Relaxed point defects in GeF4 (Cmce)

Each is one defect in a periodic cell, named by the atoms that it adds and removes. Nearby atoms may have rearranged, and its site needn't be the most stable one. Unless it was free, the lattice is the bulk crystal's, which may come from another functional.

One F vacancy (F159Ge40, charge +1), loosely relaxed in r2SCAN+rVV10:
199
Lattice="-5.3408 -9.3953 9.1878 10.6816 -9.3953 0 -2.6704 4.6976 13.7817" pbc="T T T"
F 9.353 -8.689 1.145
F 3.998 -4.002 1.147
F 5.335 -6.17 1.419
Ge 7.978 -9.33 2.253
Ge 5.335 -4.689 2.293
F 8.113 -7.9 3.192
F 0.003 -3.209 3.163
F 6.721 -10.048 3.443
F 1.332 -5.384 3.445
F 4.002 -5.382 3.441
F 6.671 -5.383 3.436
F 9.468 -10.003 3.461
F 1.213 -0.607 3.46
F 5.371 -7.908 3.709
F 8.033 -12.611 3.755
F 2.649 -3.215 3.756
Ge 5.34 -9.386 4.583
Ge -2.666 -4.713 4.601
Ge 2.672 -4.714 4.599
Ge 0.001 -0.375 4.769
F 8.017 -6.192 5.443
F 5.382 -10.866 5.454
F 2.685 -6.204 5.458
F 0.005 -1.824 5.628
F -1.226 0.635 5.641
F 6.682 -13.412 5.749
F 1.345 -8.714 5.735
F 4.025 -8.704 5.737
F 6.705 -8.698 5.727
F 4.004 -4.018 5.747
F -1.334 -4.057 5.766
F 1.341 -4.059 5.767
F 2.691 -10.877 6.006
F 8.07 -10.841 5.958
F 0.003 -6.226 6.025
F 5.347 -6.182 6.017
F 2.62 -1.442 5.961
Ge 5.346 -14.1 6.896
Ge 2.679 -9.399 6.879
Ge 7.975 -9.41 6.904
Ge 0.002 -4.752 6.909
Ge 5.341 -4.704 6.893
F 8.062 -7.894 7.695
F 5.343 -12.616 7.763
F -2.668 -7.922 7.764
F 2.682 -7.925 7.759
F 0 -3.281 7.798
F 4.001 -14.783 8.037
F 6.67 -14.796 8.044
F -1.333 -10.081 8.045
F 1.345 -10.094 8.032
F 4.014 -10.089 8.033
F 6.682 -10.101 8.028
F -1.347 -5.428 8.048
F 1.344 -5.429 8.049
F 4.01 -5.395 8.043
F 6.679 -5.391 8.036
F -1.327 -0.677 7.999
F 1.333 -0.676 8.001
F 5.34 -17.308 8.307
F 2.667 -12.612 8.31
F 0.009 -7.914 8.304
F 5.365 -7.929 8.3
F -2.669 -3.233 8.303
F 2.663 -3.233 8.307
Ge 2.662 -14.093 9.183
Ge 0.022 -9.397 9.166
Ge 5.327 -9.393 9.197
Ge -2.675 -4.709 9.183
Ge 2.669 -4.708 9.187
Ge 0 0.021 9.187
F 0.002 -1.48 10.025
F 2.665 -15.571 10.058
F -0.021 -10.856 10.07
F 5.343 -10.88 10.054
F -2.687 -6.182 10.071
F 2.676 -6.182 10.072
F 8.014 -6.181 10.052
F 1.33 -13.398 10.329
F 4.002 -13.407 10.33
F -4.012 -8.689 10.332
F -1.327 -8.665 10.332
F 1.335 -8.703 10.331
F 4.003 -8.7 10.335
F 6.68 -8.709 10.32
F -4.016 -4.015 10.328
F -1.346 -4.013 10.328
F 1.331 -4.018 10.333
F 4.002 -4.007 10.331
F -1.338 0.695 10.32
F 5.334 -15.59 10.649
F 2.665 -10.869 10.611
F -0.01 -6.184 10.606
F 5.339 -6.181 10.612
F -2.666 -1.477 10.598
F 2.665 -1.475 10.599
F -2.712 -10.852 10.659
Ge -2.638 -9.33 11.444
Ge 5.333 -14.083 11.479
Ge 2.669 -9.392 11.487
Ge -0.014 -4.701 11.473
Ge 5.336 -4.694 11.474
Ge -2.672 -0.004 11.481
F -2.672 1.482 12.344
F -0.013 -12.606 12.356
F 5.332 -12.604 12.354
F -2.775 -7.899 12.38
F 2.658 -7.915 12.362
F -0.009 -3.224 12.351
F 5.339 -3.22 12.356
F 4.006 -14.782 12.634
F 1.316 -10.077 12.628
F 4 -10.079 12.633
F 6.673 -10.083 12.625
F -1.38 -10.041 12.64
F -4.024 -5.39 12.635
F -1.346 -5.394 12.623
F 1.323 -5.395 12.629
F 4.003 -5.378 12.636
F 6.669 -5.391 12.632
F -1.335 -0.688 12.623
F 1.33 -0.686 12.622
F 2.664 -12.613 12.905
F -0.031 -7.905 12.904
F 5.339 -7.911 12.914
F -2.68 -3.225 12.901
F 2.66 -3.21 12.897
F -0.004 1.486 12.911
Ge 2.664 -14.095 13.779
Ge 0.005 -9.382 13.78
Ge 5.343 -9.394 13.781
Ge -2.679 -4.705 13.775
Ge 2.645 -4.695 13.757
Ge 8.012 -4.706 13.755
Ge -0.004 0.002 13.778
F -2.681 -6.194 14.633
F -0.002 -1.479 14.646
F -0.032 -10.861 14.65
F 5.34 -10.874 14.652
F 2.693 -6.154 14.662
F -2.67 3.229 14.655
F -4.113 -8.761 14.831
F 1.335 -13.411 14.928
F 4.001 -13.415 14.928
F -1.357 -8.694 14.926
F 1.328 -8.696 14.928
F 4.009 -8.7 14.932
F -4.009 -4.02 14.926
F -1.344 -4.022 14.926
F 1.33 -4.007 14.922
F 3.997 -3.965 14.923
F -4.004 0.693 14.931
F -1.337 0.693 14.929
F 2.662 -10.864 15.2
F -5.343 -6.187 15.202
F 0.004 -6.18 15.201
F 5.383 -6.155 15.249
F -2.671 -1.478 15.2
Ge -2.628 -9.408 16.099
Ge 2.678 -9.388 16.078
Ge -5.343 -4.706 16.074
Ge -0.006 -4.7 16.071
Ge -2.669 0.003 16.075
F 0 -12.615 16.947
F -2.717 -7.892 16.889
F 2.674 -7.907 16.949
F -5.341 -3.222 16.946
F 0.008 -3.223 16.948
F 4.007 -14.786 17.223
F -1.334 -10.097 17.221
F 1.337 -10.076 17.224
F 4.01 -10.078 17.225
F -4.005 -5.39 17.221
F -1.331 -5.392 17.22
F 1.352 -5.383 17.218
F -3.999 -0.685 17.227
F 2.671 -12.613 17.5
F -5.341 -7.912 17.48
F -0.017 -7.924 17.493
F -2.665 -3.221 17.495
Ge 2.673 -14.094 18.371
Ge 0.023 -9.388 18.39
Ge -2.668 -4.7 18.367
F -0.001 -10.878 19.243
F -2.662 -6.182 19.237
F -5.349 -1.504 19.241
F 1.336 -13.406 19.522
F -4 -8.697 19.505
F -1.336 -8.708 19.513
F 1.344 -8.697 19.524
F -6.674 -4.011 19.521
F -3.999 -4.012 19.52
F 2.665 -10.877 19.797
F -5.335 -6.182 19.799
Ge -2.671 -9.396 20.67
Ge -5.335 -4.697 20.662
F -2.674 -7.911 21.534
F -1.339 -10.087 21.815
F -6.671 -5.392 21.818
